Relaxed structures: P3112 V6C5(10-12) on F-43m BeS(110)

1 cell of V6C5(10-12) on 5 of BeS(110), with [1-210] along [001]; the film is strained by +2.6% and −4.1% in the plane and +0.6% along its normal. The learned potential PET-MAD placed the film on the substrate, for up to three pairs of terminations. DFT then relaxed up to 6 Å on each side of the interface, with the rest of the substrate held and the rest of the film rigid, and the same atoms of each slab alone.

The strained slab of P3112 V6C5(10-12) alone (60 C and 72 V atoms), relaxed in r2SCAN+rVV10:
132
Lattice="0 4.8647 0 -17.1994 0 0 0 0 28" pbc="T T F"
C -11.323 3.865 6.932
C -16.969 0.674 6.958
C -2.725 1.369 7.041
C -5.646 2.396 6.992
V -1.426 0.072 7.521
V -4.535 1.058 7.596
V -7.264 1.624 7.644
V -12.972 3.191 7.648
V -10.308 2.413 7.707
V -16.02 4.006 7.712
C -9.134 0.857 7.994
C -14.819 2.454 8.011
C -6.316 0.068 8.117
C -0.526 3.236 8.1
C -12.019 1.644 8.165
V -10.977 4.83 8.526
V -16.628 1.593 8.566
V -2.278 2.361 8.698
V -5.416 3.303 8.788
V -13.813 0.938 8.901
V -8.156 4.221 8.867
C -15.661 0.021 9.395
C -1.291 0.861 9.366
C -4.203 1.742 9.358
C -7.086 2.517 9.4
C -9.946 3.306 9.399
C -12.772 4.118 9.383
V -6.015 0.85 9.98
V -8.774 1.757 10.021
V -11.764 2.589 10.048
V -14.527 3.352 9.985
V -0.353 4.194 10.017
V -3.211 0.109 10.118
C -7.859 0.078 10.648
C -13.579 1.668 10.635
C -2.11 3.301 10.606
C -4.991 4.139 10.648
V -3.853 2.55 11.151
V -15.404 0.76 11.263
V -6.815 3.404 11.261
V -9.664 4.022 11.263
V -1.173 1.625 11.351
V -12.621 4.86 11.357
C -0.022 0.05 11.884
C -2.91 0.865 11.9
C -8.645 2.495 11.887
C -11.502 3.305 11.91
C -14.373 4.104 11.905
V -13.352 2.437 12.383
V -1.825 4.052 12.419
V -7.74 0.812 12.561
V -10.492 1.736 12.619
V -16.155 3.357 12.649
V -4.653 4.826 12.556
C -9.417 0.06 13.146
C -15.133 1.692 13.14
C -3.684 3.301 13.148
C -6.54 4.129 13.133
C -12.29 0.873 13.157
C -0.818 2.487 13.15
V -16.873 0.938 13.688
V -2.718 1.773 13.736
V -8.351 3.244 13.665
V -11.095 4.17 13.726
V -14.121 0.167 13.762
V -5.544 2.547 13.88
C -4.459 0.87 14.381
C -7.342 1.687 14.404
C -10.201 2.502 14.411
C -15.939 4.111 14.399
V -6.196 0.126 14.937
V -9.168 0.985 15.027
V -12.015 1.573 15.031
V -0.564 3.192 15.03
V -14.995 2.422 15.115
V -3.535 4.046 15.117
C -10.995 0.051 15.643
C -2.388 2.477 15.644
C -13.859 0.868 15.654
C -16.738 1.668 15.66
C -5.271 3.3 15.671
V -15.714 0.005 16.147
V -4.187 1.62 16.183
V -7.012 2.394 16.314
V -10.087 3.252 16.315
V -1.322 0.91 16.397
V -12.856 4.165 16.385
C -3.178 0.046 16.909
C -6.045 0.86 16.895
C -8.897 1.686 16.88
C -11.775 2.49 16.892
C -14.649 3.296 16.915
C -0.296 4.116 16.895
V -10.708 0.817 17.412
V -13.465 1.731 17.485
V -16.48 2.584 17.525
V -2.047 3.345 17.463
V -5.067 4.19 17.502
V -7.888 0.092 17.63
C -6.818 3.292 18.133
C -9.694 4.121 18.147
C -12.551 0.059 18.157
C -1.092 1.661 18.151
V -8.6 2.519 18.677
V -2.917 0.763 18.754
V -5.864 1.621 18.787
V -11.503 3.339 18.751
V -14.366 4.004 18.767
V -0.13 4.854 18.798
C -4.746 0.035 19.393
C -7.633 0.843 19.421
C -13.348 2.469 19.407
C -16.206 3.275 19.404
C -1.898 4.073 19.414
V -0.862 2.392 19.913
V -6.564 4.013 19.93
V -12.405 0.798 19.958
V -15.188 1.626 20.031
V -3.72 3.254 20.023
V -9.437 4.811 19.974
C -14.089 0.065 20.794
C -16.979 0.871 20.797
C -2.639 1.697 20.783
C -5.527 2.492 20.796
C -8.42 3.293 20.756
C -11.216 4.175 20.769
V -10.235 2.453 20.898
V -4.414 0.947 21.02
V -7.341 1.756 21.047
V -15.863 4.182 21.026
V -1.575 0.136 21.07
V -12.965 3.355 21.054
